Relaxed surfaces of PtGa (Pnma)

Miller indices refer to the conventional cell with roughly a = 5.6 Å, b = 3.8 Å, c = 6.2 Å. A slab's termination, or an adsorbate's site, needn't be the most stable one. Unless it was free, the lattice is the bulk crystal's, which may come from another functional.

A (001) slab (8 Ga and 8 Pt atoms), relaxed in RPBE with the first 11 atoms held:
16
Lattice="3.8721 0 0 0 5.55 0 0 0 26.3534" pbc="T T F"
Ga 0.968 1.387 6.255
Pt 2.904 2.802 6.995
Pt 2.904 5.523 6.995
Ga 0.968 4.162 8.035
Ga 2.904 1.388 9.177
Pt 0.968 0 10.268
Pt 0.968 2.775 10.268
Ga 2.904 4.163 11.36
Ga 0.968 1.387 12.494
Pt 2.904 0 13.585
Pt 2.904 2.775 13.585
Ga 0.968 4.162 14.683
Ga 2.904 1.388 15.818
Pt 0.968 0.029 16.863
Pt 0.968 2.746 16.863
Ga 2.904 4.163 17.599

A (001) slab with CO added as an adsorbate (1 C, 16 Ga, 1 O and 16 Pt atoms), relaxed in RPBE with the first 22 atoms held:
34
Lattice="3.8721 5.55 0 -3.8721 5.55 0 0 0 26.3534" pbc="T T F"
Ga 0.968 1.387 6.255
Ga 0.968 6.937 6.255
Pt -0.968 2.802 6.995
Pt -0.968 5.523 6.995
Pt 2.904 5.523 6.995
Pt -0.968 8.352 6.995
Ga -2.904 4.162 8.035
Ga 0.968 4.162 8.035
Ga -0.968 1.388 9.177
Ga -0.968 6.938 9.177
Pt 0.968 2.775 10.268
Pt -2.904 5.55 10.268
Pt 0.968 5.55 10.268
Pt 0.968 8.325 10.268
Ga -0.968 4.163 11.36
Ga 2.904 4.163 11.36
Ga 0.968 1.387 12.494
Ga 0.968 6.937 12.494
Pt -0.968 2.775 13.585
Pt -0.968 5.55 13.585
Pt 2.904 5.55 13.585
Pt -0.968 8.325 13.585
Ga 0.968 4.126 14.723
Ga -2.904 4.199 14.722
Ga -0.95 1.387 15.803
Ga -0.986 6.937 15.803
Pt 0.968 5.563 16.866
Pt 0.968 8.31 16.863
Pt 0.968 2.737 17.182
Pt -2.904 5.587 17.183
Ga -0.968 4.161 17.752
Ga -0.968 9.711 17.752
C -2.904 6.936 18.751
O 0.968 1.387 19.927

A (001) slab with CO added as an adsorbate (1 C, 16 Ga, 1 O and 16 Pt atoms), relaxed in RPBE with the first 22 atoms held:
34
Lattice="3.8721 5.55 0 -3.8721 5.55 0 0 0 26.3534" pbc="T T F"
Ga 0.968 1.387 6.255
Ga 0.968 6.937 6.255
Pt -0.968 2.802 6.995
Pt -0.968 5.523 6.995
Pt 2.904 5.523 6.995
Pt -0.968 8.352 6.995
Ga -2.904 4.162 8.035
Ga 0.968 4.162 8.035
Ga -0.968 1.388 9.177
Ga -0.968 6.938 9.177
Pt 0.968 2.775 10.268
Pt -2.904 5.55 10.268
Pt 0.968 5.55 10.268
Pt 0.968 8.325 10.268
Ga -0.968 4.163 11.36
Ga 2.904 4.163 11.36
Ga 0.968 1.387 12.494
Ga 0.968 6.937 12.494
Pt -0.968 2.775 13.585
Pt -0.968 5.55 13.585
Pt 2.904 5.55 13.585
Pt -0.968 8.325 13.585
Ga 0.968 4.161 14.643
Ga 0.968 9.641 14.741
Ga -0.89 6.972 15.821
Ga 2.826 6.972 15.821
Pt 0.968 2.697 16.789
Pt -2.904 5.541 16.828
Pt 0.968 5.51 16.83
Pt 0.968 8.166 17.521
Ga -0.954 4.153 17.598
Ga 2.89 4.153 17.598
C 0.968 7.564 19.343
O 0.968 7.16 20.429

A (001) slab (16 Ga and 16 Pt atoms), relaxed in RPBE with the first 22 atoms held:
32
Lattice="3.8721 5.55 0 -3.8721 5.55 0 0 0 26.3534" pbc="T T F"
Ga 0.968 1.387 6.255
Ga 0.968 6.937 6.255
Pt -0.968 2.802 6.995
Pt -0.968 5.523 6.995
Pt 2.904 5.523 6.995
Pt -0.968 8.352 6.995
Ga -2.904 4.162 8.035
Ga 0.968 4.162 8.035
Ga -0.968 1.388 9.177
Ga -0.968 6.938 9.177
Pt 0.968 2.775 10.268
Pt -2.904 5.55 10.268
Pt 0.968 5.55 10.268
Pt 0.968 8.325 10.268
Ga -0.968 4.163 11.36
Ga 2.904 4.163 11.36
Ga 0.968 1.387 12.494
Ga 0.968 6.937 12.494
Pt -0.968 2.775 13.585
Pt -0.968 5.55 13.585
Pt 2.904 5.55 13.585
Pt -0.968 8.325 13.585
Ga -2.904 4.166 14.712
Ga 0.968 4.159 14.713
Ga -0.967 1.387 15.815
Ga -0.969 6.937 15.815
Pt 0.968 2.742 16.893
Pt -2.904 5.582 16.894
Pt 0.968 5.582 16.892
Pt 0.968 8.292 16.889
Ga -0.968 4.161 17.626
Ga -0.968 9.711 17.626
